Relaxed structures from a DFT study of Si in place of Hf at the 180° domain wall on (010) in polar orthorhombic (Pca21) HfO2

They can include metastable forms and reference structures, such as a clean host or a free molecule. Learned potentials proposed many of the starting structures, and made any amorphous part.

The defect with the wall at one place (Hf55O112Si), relaxed in r2SCAN+rVV10:
168
Lattice="5.0433 5.2312 0 -5.0433 5.2312 0 -0.0003 0.0004 35.0607" pbc="T T T"
O -1.253 1.373 0.218
O -3.775 6.485 0.218
O 1.268 6.484 0.22
O -1.253 6.604 0.22
Hf 0.043 2.8 1.147
Hf -2.48 5.058 1.147
Hf 2.564 5.058 1.148
Hf 0.043 8.031 1.147
O -3.133 3.29 2.111
O 1.91 3.29 2.111
O -0.611 4.569 2.111
O -0.611 9.801 2.111
O -0.606 1.955 2.883
O -3.127 5.905 2.883
O 1.917 5.905 2.883
O -0.605 7.186 2.883
Hf 0.05 0.183 3.838
Hf 0.05 5.414 3.838
Hf -2.471 7.678 3.838
Hf 2.572 7.678 3.838
O -1.218 3.861 4.795
O -3.739 4.001 4.795
O 1.304 4.001 4.795
O -1.218 9.092 4.795
O 1.306 1.387 5.219
O -1.215 6.474 5.219
O 3.828 6.475 5.219
O 1.306 6.618 5.22
Hf 0.042 2.798 6.167
Hf -2.479 5.065 6.168
Hf 2.564 5.065 6.168
Hf 0.042 8.029 6.167
O -3.144 3.295 7.131
O 1.899 3.295 7.131
O -0.622 4.568 7.131
O -0.622 9.8 7.131
O -0.635 1.959 7.903
O -3.156 5.905 7.903
O 1.888 5.905 7.903
O -0.634 7.19 7.903
Hf 0.012 0.19 8.858
Hf 0.012 5.421 8.859
Hf -2.51 7.675 8.859
Hf 2.533 7.675 8.859
O 1.233 3.873 9.793
O -1.289 3.992 9.792
O 3.754 3.992 9.793
O 1.232 9.105 9.793
O 1.261 1.378 10.244
O -1.261 6.489 10.244
O 3.783 6.488 10.244
O 1.261 6.609 10.244
Hf -0.041 2.805 11.168
Hf -2.563 5.061 11.169
Hf 2.48 5.061 11.169
Hf -0.041 8.037 11.169
O -1.914 3.294 12.136
O 3.13 3.295 12.137
O 0.607 4.574 12.135
O 0.608 9.804 12.137
O 0.59 1.955 12.903
O -1.933 5.912 12.903
O 3.11 5.913 12.904
O 0.589 7.187 12.903
Hf -0.079 0.186 13.859
Hf -0.079 5.415 13.858
Hf -2.602 7.684 13.86
Hf 2.443 7.686 13.859
O 1.181 3.857 14.822
O -1.341 4.012 14.824
O 3.704 4.013 14.828
O 1.179 9.09 14.829
O 1.178 1.237 15.241
O -1.343 1.4 15.235
O 1.178 6.474 15.237
O -1.342 6.632 15.236
Hf -0.084 2.799 16.199
Hf -2.6 5.07 16.196
Hf 2.436 5.074 16.192
Hf -0.083 8.03 16.19
O -1.919 3.314 17.186
O 3.134 3.326 17.188
O 0.6 4.561 17.171
O 0.623 9.773 17.207
O 0.598 1.938 17.904
O -1.928 5.938 17.897
O 3.114 5.943 17.898
O 0.589 7.178 17.908
Hf -0.113 0.184 18.877
Hf -0.1 5.414 18.882
Hf -2.611 7.691 18.881
Hf 2.395 7.694 18.887
O 1.153 3.845 19.833
O -1.384 4.035 19.844
O 3.675 4.041 19.865
O 1.125 9.063 19.961
O 1.159 6.435 20.248
O -1.354 6.648 20.241
O 3.67 6.648 20.231
O 1.151 1.218 20.258
Hf -0.112 2.793 21.18
Hf -2.644 5.066 21.234
Hf 2.437 5.069 21.223
Hf -0.122 8.015 21.298
O -1.908 3.319 22.171
O 3.08 3.26 22.171
O 0.677 4.466 22.228
O 0.567 9.814 22.476
O -1.773 5.922 22.809
O 0.472 1.837 22.898
O 3.309 5.849 22.909
O 0.745 7.105 22.861
Si -0.197 0.296 23.74
Hf -2.696 7.533 23.793
Hf -0.025 5.387 23.872
Hf 2.524 7.659 23.878
O -1.218 4.058 24.841
O 4.076 4.259 24.755
O 1.355 3.706 24.889
O -3.913 6.059 24.879
O 1.458 8.771 25.098
O -1.237 1.451 25.181
O 1.228 6.302 25.211
O -1.38 6.698 25.189
Hf 2.628 5.067 26.141
Hf -0.029 2.823 26.236
Hf -2.603 5.04 26.172
Hf -0.009 7.981 26.188
O -1.79 8.578 27.142
O -1.737 3.362 27.24
O -4.328 4.504 27.233
O 0.768 4.524 27.197
O 0.81 1.853 27.779
O -1.772 5.947 27.852
O 3.276 5.966 27.851
O 0.739 7.146 27.881
Hf 0.01 5.391 28.844
Hf -2.491 7.676 28.842
Hf 0.009 0.165 28.877
Hf 2.523 7.682 28.88
O 1.265 3.821 29.831
O 3.785 4.011 29.825
O -1.257 4.019 29.855
O 1.265 9.067 29.856
O -1.262 1.394 30.242
O -3.781 6.468 30.216
O 1.259 6.451 30.243
O -1.265 6.629 30.24
Hf -0.004 2.797 31.203
Hf -2.527 5.067 31.204
Hf 2.513 5.054 31.201
Hf -0.007 8.017 31.206
O -1.863 3.296 32.176
O -4.392 4.57 32.167
O 0.662 4.563 32.172
O -1.862 8.521 32.169
O 0.667 1.948 32.931
O -1.856 5.907 32.936
O 3.182 5.906 32.931
O 0.662 7.182 32.937
Hf 0.003 0.183 33.891
Hf 0.005 5.414 33.895
Hf -2.517 7.673 33.894
Hf 2.526 7.674 33.893
O -1.223 3.872 34.832
O -3.746 3.986 34.829
O 1.298 3.985 34.831
O -1.224 9.103 34.83

The defect with the wall at one place (Hf55O112Si), relaxed in r2SCAN+rVV10:
168
Lattice="5.0433 5.2312 0 -5.0433 5.2312 0 -0.0003 0.0004 35.0607" pbc="T T T"
O -1.312 1.364 0.237
O -3.833 6.473 0.236
O 1.21 6.474 0.236
O -1.312 6.595 0.237
Hf -0.007 2.79 1.16
Hf -2.528 5.044 1.159
Hf 2.515 5.045 1.16
Hf -0.006 8.021 1.161
O 1.869 3.276 2.13
O -0.652 4.556 2.129
O 4.389 4.554 2.132
O 1.869 8.508 2.131
O -0.629 1.935 2.897
O -3.151 5.896 2.896
O 1.892 5.894 2.897
O -0.628 7.166 2.898
Hf 0.044 0.164 3.851
Hf 0.043 5.393 3.852
Hf -2.478 7.664 3.85
Hf 2.565 7.665 3.852
O -1.213 3.834 4.817
O -3.737 3.993 4.821
O 1.309 3.988 4.82
O -1.212 9.066 4.825
O 1.312 1.376 5.232
O 3.833 6.446 5.234
O -1.21 6.452 5.233
O 1.311 6.604 5.234
Hf 0.054 2.774 6.191
Hf 2.575 5.041 6.185
Hf -2.466 5.05 6.189
Hf 0.056 8.005 6.187
O -3.141 3.287 7.167
O 1.891 3.289 7.187
O -0.622 4.537 7.165
O -0.643 9.749 7.202
O -0.621 1.904 7.898
O -3.133 5.916 7.901
O 1.913 5.902 7.901
O -0.602 7.155 7.908
Hf 0.083 0.162 8.881
Hf 0.093 5.376 8.871
Hf -2.42 7.676 8.893
Hf 2.593 7.652 8.867
O -1.157 3.798 9.815
O -3.691 3.985 9.811
O 1.356 3.998 9.861
O -1.154 9.055 9.962
O -1.162 6.417 10.23
O -3.69 6.609 10.236
O 3.876 6.435 10.276
O 1.348 6.598 10.258
Hf -2.411 5.006 11.132
Hf 0.088 2.751 11.233
Hf 2.606 5.071 11.251
Hf 0.118 7.997 11.282
O -3.037 3.231 12.124
O 1.924 3.294 12.159
O -0.619 4.472 12.17
O -0.426 9.816 12.382
O -3.146 5.863 12.843
O 1.814 5.89 12.902
O -0.73 7.153 12.889
O -0.479 1.731 13.013
Si -4.62 5.497 13.566
Hf -0.11 5.415 13.9
Hf 2.504 7.59 13.916
Hf -2.587 7.727 13.918
O 1.021 9.392 14.621
O -1.411 3.886 14.773
O 1.116 4.007 14.815
O 3.578 3.776 14.947
O 1.044 1.316 15.028
O -1.416 6.453 15.236
O 1.099 6.663 15.179
O 3.578 6.599 15.407
Hf -2.709 5.076 16.137
Hf -0.151 2.795 16.177
Hf 2.442 5.076 16.165
Hf -0.149 8.056 16.173
O -0.851 4.55 17.141
O 1.711 8.55 17.074
O 1.69 3.289 17.152
O 4.238 4.567 17.197
O -3.352 5.944 17.843
O -0.777 1.975 17.942
O 1.715 5.936 17.875
O -0.81 7.176 17.871
Hf -0.117 5.41 18.834
Hf 2.407 7.694 18.836
Hf -0.12 0.201 18.879
Hf -2.641 7.695 18.851
O -1.376 3.862 19.823
O 3.667 3.857 19.828
O 1.147 4.017 19.818
O 1.156 9.245 19.798
O 1.161 1.394 20.237
O -1.364 6.471 20.221
O 1.154 6.631 20.224
O 3.662 6.489 20.25
Hf -0.103 2.807 21.186
Hf -2.617 5.067 21.184
Hf 2.416 5.069 21.187
Hf -0.098 8.03 21.182
O 1.766 8.528 22.149
O 1.764 3.298 22.155
O -0.755 4.575 22.155
O 4.291 4.577 22.15
O -0.75 1.961 22.926
O -3.272 5.91 22.924
O 1.767 5.913 22.923
O -0.754 7.188 22.917
Hf -0.093 0.188 23.875
Hf -0.094 5.421 23.88
Hf -2.617 7.679 23.876
Hf 2.428 7.68 23.876
O 1.137 3.877 24.817
O -1.384 3.99 24.819
O 3.66 3.989 24.817
O 1.138 9.107 24.816
O 1.168 1.376 25.267
O -1.354 6.49 25.265
O 3.688 6.489 25.265
O 1.168 6.607 25.267
Hf -0.125 2.801 26.195
Hf -2.647 5.061 26.194
Hf 2.397 5.061 26.194
Hf -0.125 8.034 26.195
O -1.99 3.291 27.16
O 3.054 3.291 27.16
O 0.533 4.569 27.16
O 0.533 9.8 27.16
O 0.53 1.955 27.933
O -1.991 5.903 27.932
O 3.053 5.902 27.932
O 0.53 7.186 27.932
Hf -0.122 0.181 28.887
Hf -0.122 5.412 28.887
Hf -2.644 7.674 28.886
Hf 2.4 7.674 28.886
O 1.149 3.856 29.846
O -1.372 3.996 29.846
O 3.672 3.996 29.846
O 1.149 9.088 29.846
O 1.147 1.237 30.269
O 1.147 6.468 30.269
O -1.376 6.614 30.269
O 3.668 6.614 30.269
Hf -0.107 2.79 31.219
Hf -2.629 5.059 31.217
Hf 2.414 5.059 31.217
Hf -0.107 8.021 31.218
O -1.96 3.288 32.184
O 3.083 3.288 32.184
O 0.562 4.558 32.184
O 0.563 9.789 32.184
O 0.577 1.949 32.955
O -1.944 5.895 32.954
O 3.1 5.895 32.954
O 0.577 7.181 32.955
Hf -0.066 0.178 33.911
Hf -0.066 5.41 33.911
Hf -2.588 7.663 33.91
Hf 2.456 7.663 33.91
O -1.284 3.86 34.845
O -3.806 3.979 34.847
O 1.237 3.979 34.846
O -1.284 9.091 34.846

The defect with the wall at one place (Hf55O112Si), relaxed in r2SCAN+rVV10:
168
Lattice="5.0433 5.2312 0 -5.0433 5.2312 0 -0.0003 0.0004 35.0607" pbc="T T T"
O -1.276 1.373 0.229
O -3.797 6.485 0.229
O 1.246 6.485 0.229
O -1.276 6.604 0.229
Hf 0.02 2.801 1.156
Hf -2.502 5.058 1.156
Hf 2.542 5.058 1.156
Hf 0.02 8.032 1.156
O -3.155 3.29 2.12
O 1.888 3.29 2.12
O -0.633 4.57 2.12
O -0.633 9.801 2.12
O -0.628 1.956 2.892
O -3.149 5.905 2.892
O 1.894 5.905 2.892
O -0.628 7.187 2.892
Hf 0.028 0.183 3.847
Hf 0.028 5.415 3.847
Hf -2.493 7.678 3.847
Hf 2.55 7.678 3.847
O -1.24 3.861 4.804
O -3.761 4.001 4.804
O 1.282 4.001 4.803
O -1.24 9.092 4.804
O 1.284 1.387 5.228
O -1.237 6.475 5.228
O 3.806 6.475 5.228
O 1.284 6.619 5.229
Hf 0.021 2.798 6.176
Hf -2.502 5.066 6.176
Hf 2.542 5.065 6.177
Hf 0.02 8.029 6.176
O -3.167 3.296 7.142
O 1.877 3.295 7.14
O -0.645 4.569 7.14
O 4.399 4.569 7.141
O -0.657 1.96 7.911
O -3.178 5.906 7.912
O 1.866 5.905 7.912
O -0.656 7.19 7.912
Hf -0.01 0.191 8.867
Hf -0.01 5.42 8.867
Hf -2.533 7.674 8.868
Hf 2.512 7.677 8.868
O 1.211 3.871 9.8
O -1.311 3.992 9.801
O 3.733 3.993 9.804
O 1.209 9.107 9.806
O 1.239 1.375 10.255
O -1.281 6.49 10.252
O 3.761 6.489 10.251
O 1.239 6.611 10.252
Hf -0.064 2.805 11.183
Hf -2.58 5.06 11.18
Hf 2.455 5.063 11.175
Hf -0.063 8.037 11.174
O 0.584 4.579 12.136
O -1.935 3.293 12.15
O 3.117 3.305 12.152
O 0.605 9.79 12.169
O 0.573 1.953 12.911
O -1.953 5.919 12.904
O 3.089 5.924 12.904
O 0.565 7.194 12.914
Hf -0.113 0.186 13.864
Hf -0.099 5.417 13.868
Hf -2.611 7.685 13.868
Hf 2.395 7.687 13.873
O 1.157 3.85 14.813
O -1.38 4.026 14.822
O 3.678 4.032 14.844
O 1.128 9.069 14.939
O 1.155 1.221 15.246
O 1.162 6.438 15.237
O -1.35 6.641 15.23
O 3.674 6.641 15.221
Hf -0.109 2.793 16.162
Hf -2.639 5.063 16.213
Hf 2.441 5.066 16.205
Hf -0.118 8.015 16.28
O -1.907 3.316 17.152
O 3.081 3.257 17.152
O 0.678 4.465 17.21
O 0.566 9.813 17.455
O -1.776 5.917 17.794
O 0.743 7.105 17.847
O 0.468 1.836 17.882
O 3.307 5.845 17.895
Si -0.196 0.293 18.72
Hf -2.698 7.531 18.775
Hf -0.025 5.386 18.855
Hf 2.525 7.657 18.862
O 4.078 4.259 19.738
O -1.218 4.058 19.825
O 1.356 3.703 19.873
O -3.914 6.056 19.86
O 1.459 8.768 20.081
O -1.24 1.453 20.169
O 1.226 6.299 20.194
O -1.382 6.698 20.171
Hf 2.629 5.067 21.124
Hf -0.029 2.822 21.22
Hf -2.604 5.04 21.156
Hf -0.008 7.979 21.171
O -1.785 8.579 22.128
O -1.734 3.364 22.227
O -4.324 4.5 22.218
O 0.773 4.521 22.183
O 0.813 1.849 22.758
O -1.769 5.948 22.832
O 3.278 5.967 22.832
O 0.741 7.144 22.863
Hf 0.008 5.388 23.826
Hf -2.493 7.677 23.824
Hf 0.007 0.162 23.859
Hf 2.521 7.682 23.862
O 1.263 3.814 24.82
O -1.259 4.024 24.845
O 3.783 4.015 24.814
O 1.263 9.061 24.846
O -1.264 1.401 25.221
O 1.257 6.442 25.222
O -3.783 6.46 25.196
O -1.266 6.635 25.22
Hf -0.002 2.792 26.19
Hf -2.526 5.07 26.191
Hf 2.515 5.057 26.188
Hf -0.006 8.011 26.193
O -1.836 3.312 27.184
O 0.689 4.545 27.179
O -4.364 4.551 27.175
O -1.836 8.537 27.177
O 0.686 1.927 27.895
O -1.837 5.926 27.9
O 3.2 5.924 27.896
O 0.681 7.161 27.901
Hf -0.015 0.174 28.876
Hf -0.013 5.404 28.879
Hf -2.534 7.68 28.879
Hf 2.509 7.681 28.878
O 1.243 3.847 29.845
O -1.278 4.008 29.846
O 3.764 4.007 29.844
O 1.243 9.079 29.843
O -1.283 1.388 30.256
O -3.804 6.467 30.256
O 1.239 6.466 30.258
O -1.282 6.619 30.258
Hf -0.026 2.794 31.212
Hf -2.548 5.062 31.212
Hf 2.496 5.061 31.213
Hf -0.025 8.026 31.212
O -1.888 3.29 32.178
O 3.156 3.29 32.178
O 0.634 4.566 32.178
O 0.633 9.798 32.178
O 0.637 1.952 32.947
O -1.885 5.904 32.947
O 3.159 5.905 32.947
O 0.637 7.184 32.947
Hf -0.019 0.184 33.903
Hf -0.019 5.416 33.903
Hf -2.54 7.674 33.903
Hf 2.503 7.674 33.903
O -1.247 3.872 34.84
O -3.768 3.987 34.839
O 1.275 3.987 34.84
O -1.247 9.103 34.84

The defect with the wall at one place (Hf55O112Si), relaxed in r2SCAN+rVV10:
168
Lattice="5.0433 5.2312 0 -5.0433 5.2312 0 -0.0003 0.0004 35.0607" pbc="T T T"
O -1.274 1.372 0.228
O -3.796 6.485 0.228
O 1.247 6.485 0.228
O -1.274 6.603 0.228
Hf 0.021 2.8 1.156
Hf -2.501 5.058 1.156
Hf 2.542 5.058 1.156
Hf 0.021 8.031 1.156
O -3.157 3.292 2.121
O 1.886 3.292 2.121
O -0.634 4.569 2.121
O -0.634 9.8 2.121
O -0.628 1.955 2.89
O -3.149 5.907 2.891
O 1.895 5.907 2.891
O -0.628 7.186 2.89
Hf 0.031 0.183 3.846
Hf 0.031 5.415 3.846
Hf -2.49 7.68 3.847
Hf 2.553 7.68 3.847
O -1.237 3.858 4.81
O -3.758 4.007 4.81
O 1.285 4.007 4.81
O -1.237 9.089 4.809
O 1.286 1.396 5.225
O -1.235 6.47 5.225
O 3.809 6.47 5.225
O 1.287 6.627 5.225
Hf 0.02 2.796 6.179
Hf -2.502 5.071 6.181
Hf 2.541 5.071 6.181
Hf 0.02 8.028 6.18
O -3.191 3.314 7.165
O 1.853 3.313 7.162
O -0.669 4.555 7.165
O 4.376 4.556 7.163
O -0.671 1.944 7.895
O -3.192 5.926 7.895
O 1.85 5.926 7.895
O -0.672 7.175 7.894
Hf 0.009 0.185 8.87
Hf 0.007 5.416 8.869
Hf -2.515 7.687 8.87
Hf 2.532 7.687 8.87
O -1.259 3.858 9.836
O -3.776 4.014 9.84
O 1.264 4.014 9.831
O -1.257 9.092 9.829
O -1.254 6.477 10.246
O 3.79 6.475 10.247
O 1.268 6.634 10.249
O 1.269 1.397 10.251
Hf 0.005 2.804 11.207
Hf -2.516 5.074 11.208
Hf 2.522 5.073 11.202
Hf 0.001 8.037 11.199
O 1.864 3.298 12.165
O -0.66 4.577 12.162
O 4.373 4.576 12.165
O 1.834 8.552 12.199
O -0.689 1.966 12.935
O -3.2 5.912 12.945
O 1.844 5.922 12.928
O -0.678 7.199 12.928
Hf -0.033 0.197 13.884
Hf -0.025 5.436 13.892
Hf -2.538 7.685 13.899
Hf 2.474 7.681 13.91
O 1.192 3.879 14.806
O -1.34 4.007 14.809
O 3.717 4.009 14.833
O 1.162 9.117 14.927
O 1.221 1.375 15.284
O -1.291 6.497 15.27
O 3.742 6.494 15.256
O 1.22 6.602 15.28
Hf -0.091 2.806 16.166
Hf -2.607 5.073 16.202
Hf 2.465 5.054 16.2
Hf -0.081 8.046 16.29
O 3.069 3.232 17.127
O -1.938 3.292 17.118
O 0.659 4.49 17.189
O 0.536 9.838 17.442
O -1.812 5.885 17.835
O 0.428 1.855 17.911
O 3.262 5.83 17.918
O 0.697 7.131 17.891
Si -0.222 0.313 18.737
Hf -2.697 7.521 18.778
Hf -0.025 5.388 18.865
Hf 2.519 7.659 18.858
O 4.074 4.251 19.741
O -1.216 4.045 19.82
O 1.356 3.709 19.863
O -3.917 6.068 19.877
O 1.457 8.775 20.075
O -1.234 1.439 20.154
O 1.229 6.304 20.207
O -1.38 6.692 20.18
Hf 2.627 5.059 21.125
Hf -0.023 2.812 21.213
Hf -2.6 5.034 21.155
Hf -0.004 7.978 21.17
O -1.788 8.57 22.127
O -1.733 3.35 22.218
O -4.322 4.495 22.219
O 0.769 4.513 22.179
O 0.81 1.847 22.763
O -1.773 5.937 22.837
O 3.278 5.959 22.831
O 0.738 7.139 22.864
Hf 0.01 5.383 23.826
Hf -2.491 7.67 23.825
Hf 0.01 0.158 23.86
Hf 2.523 7.677 23.859
O 1.265 3.81 24.819
O -1.257 4.016 24.842
O 3.785 4.009 24.813
O 1.266 9.056 24.846
O -1.262 1.395 25.219
O 1.26 6.437 25.221
O -3.781 6.455 25.197
O -1.263 6.628 25.22
Hf -0.001 2.788 26.189
Hf -2.523 5.064 26.19
Hf 2.517 5.052 26.187
Hf -0.003 8.007 26.192
O -1.833 3.307 27.183
O -4.362 4.546 27.175
O 0.69 4.541 27.178
O -1.834 8.532 27.176
O 0.687 1.923 27.895
O -1.836 5.921 27.9
O 3.202 5.92 27.895
O 0.683 7.157 27.901
Hf -0.013 0.17 28.875
Hf -0.011 5.4 28.879
Hf -2.533 7.676 28.878
Hf 2.51 7.677 28.877
O 1.245 3.844 29.844
O -1.276 4.005 29.846
O 3.766 4.004 29.843
O 1.245 9.076 29.843
O -1.281 1.385 30.255
O -3.803 6.464 30.255
O 1.24 6.463 30.257
O -1.28 6.616 30.257
Hf -0.025 2.792 31.212
Hf -2.546 5.059 31.212
Hf 2.498 5.059 31.212
Hf -0.024 8.023 31.211
O -1.887 3.288 32.178
O 3.157 3.288 32.177
O 0.635 4.564 32.178
O 0.634 9.796 32.177
O 0.639 1.95 32.946
O -1.884 5.903 32.946
O 3.16 5.903 32.946
O 0.638 7.182 32.946
Hf -0.018 0.183 33.902
Hf -0.018 5.414 33.902
Hf -2.539 7.672 33.903
Hf 2.504 7.672 33.903
O -1.246 3.871 34.84
O -3.767 3.986 34.839
O 1.276 3.986 34.839
O -1.246 9.102 34.84

The defect with the wall at one place (Hf55O112Si), relaxed in r2SCAN+rVV10:
168
Lattice="5.0433 5.2312 0 -5.0433 5.2312 0 -0.0003 0.0004 35.0607" pbc="T T T"
O 1.169 1.249 0.224
O 1.169 6.481 0.224
O -1.353 6.602 0.225
O 3.69 6.602 0.225
Hf -0.049 2.797 1.15
Hf -2.57 5.052 1.148
Hf 2.473 5.052 1.148
Hf -0.049 8.028 1.15
O 1.827 3.283 2.118
O -0.696 4.562 2.119
O 4.347 4.562 2.119
O 1.827 8.514 2.119
O -0.672 1.942 2.885
O -3.195 5.901 2.885
O 1.848 5.901 2.885
O -0.672 7.173 2.885
Hf -0.001 0.17 3.841
Hf -0.001 5.401 3.841
Hf -2.523 7.671 3.84
Hf 2.52 7.671 3.84
O -1.258 3.841 4.807
O -3.781 3.996 4.808
O 1.263 3.996 4.808
O -1.258 9.072 4.808
O 1.266 1.38 5.221
O -1.256 6.456 5.221
O 3.787 6.456 5.221
O 1.266 6.612 5.221
Hf 0.008 2.781 6.176
Hf -2.512 5.052 6.175
Hf 2.53 5.052 6.175
Hf 0.009 8.012 6.176
O 1.85 3.294 7.164
O -0.671 4.538 7.163
O 4.37 4.536 7.166
O 1.85 8.525 7.165
O -0.658 1.919 7.89
O -3.179 5.91 7.89
O 1.864 5.909 7.891
O -0.656 7.15 7.891
Hf 0.038 0.159 8.865
Hf 0.037 5.388 8.866
Hf -2.484 7.667 8.864
Hf 2.558 7.668 8.866
O -1.217 3.827 9.835
O -3.741 3.998 9.84
O 1.305 3.993 9.839
O -1.216 9.058 9.845
O 1.308 1.38 10.242
O -1.213 6.446 10.243
O 3.83 6.441 10.244
O 1.308 6.607 10.244
Hf 0.05 2.772 11.207
Hf 2.571 5.041 11.201
Hf -2.47 5.05 11.206
Hf 0.052 8.002 11.205
O -3.146 3.285 12.182
O 1.884 3.289 12.204
O -0.628 4.536 12.181
O -0.648 9.748 12.216
O -0.629 1.903 12.911
O -3.142 5.915 12.916
O 1.903 5.902 12.914
O -0.612 7.154 12.925
Hf 0.073 0.16 13.895
Hf 0.085 5.373 13.888
Hf 2.585 7.65 13.883
Hf -2.432 7.676 13.909
O -1.165 3.799 14.83
O -3.703 3.979 14.818
O 1.349 3.998 14.876
O -1.166 9.057 14.968
O -1.171 6.419 15.251
O 3.865 6.434 15.287
O -3.701 6.603 15.253
O 1.339 6.589 15.275
Hf -2.421 5.003 16.145
Hf 0.078 2.746 16.253
Hf 2.599 5.072 16.27
Hf 0.107 7.994 16.282
O -3.023 3.208 17.104
O 1.938 3.278 17.158
O -0.614 4.479 17.187
O -0.411 9.813 17.357
O -3.15 5.841 17.867
O 1.802 5.878 17.943
O -0.72 7.153 17.917
O -0.483 1.727 18.015
Si -4.639 5.472 18.578
Hf -0.118 5.423 18.919
Hf 2.464 7.616 18.924
Hf -2.595 7.73 18.927
O 1.022 9.24 19.577
O 1.068 3.842 19.805
O -1.451 4.002 19.783
O 3.551 3.964 19.851
O 1.006 1.234 20.023
O 1.074 6.673 20.219
O -1.443 6.502 20.272
O 3.537 6.584 20.382
Hf -0.215 2.756 21.144
Hf -0.2 8.126 21.121
Hf -2.721 5.07 21.17
Hf 2.353 5.076 21.172
O -2.069 3.328 22.128
O 0.455 4.578 22.108
O 0.491 9.812 22.108
O 3.024 3.326 22.176
O 0.506 1.932 22.838
O -2.066 5.92 22.891
O 2.981 5.908 22.932
O 0.455 7.205 22.877
Hf -0.192 5.43 23.821
Hf 2.31 7.687 23.846
Hf 2.339 2.459 23.863
Hf 4.845 5.42 23.858
O 1.074 3.862 24.805
O -1.447 4.018 24.807
O 3.602 4.019 24.832
O 1.069 9.101 24.811
O 1.066 1.244 25.219
O 1.071 6.479 25.225
O -1.45 6.637 25.23
O 3.6 6.639 25.229
Hf -0.181 2.807 26.181
Hf -2.697 5.077 26.179
Hf 2.339 5.081 26.183
Hf -0.179 8.032 26.189
O -2.01 3.32 27.165
O 3.032 3.319 27.171
O 0.512 4.561 27.166
O 0.517 9.788 27.168
O 0.518 1.947 27.895
O -2.001 5.928 27.896
O 3.041 5.929 27.897
O 0.519 7.178 27.901
Hf -0.158 0.186 28.872
Hf 2.362 2.454 28.873
Hf -0.159 5.417 28.875
Hf 2.364 7.687 28.873
O 1.109 3.858 29.838
O -1.412 4.011 29.838
O 3.632 4.011 29.838
O 1.11 9.089 29.839
O 1.105 1.24 30.252
O 1.106 6.472 30.253
O -1.416 6.626 30.253
O 3.627 6.627 30.252
Hf -0.148 2.797 31.209
Hf -2.671 5.067 31.207
Hf 2.373 5.068 31.207
Hf -0.148 8.028 31.208
O -1.999 3.296 32.174
O 3.044 3.296 32.174
O 0.523 4.565 32.174
O 0.523 9.796 32.175
O 0.539 1.955 32.941
O -1.982 5.904 32.941
O 3.062 5.904 32.941
O 0.539 7.187 32.942
Hf -0.107 0.185 33.901
Hf -0.107 5.417 33.9
Hf -2.628 7.671 33.899
Hf 2.415 7.671 33.899
O -1.325 3.867 34.834
O 3.718 3.867 34.834
O 1.196 3.986 34.835
O 1.196 9.217 34.836
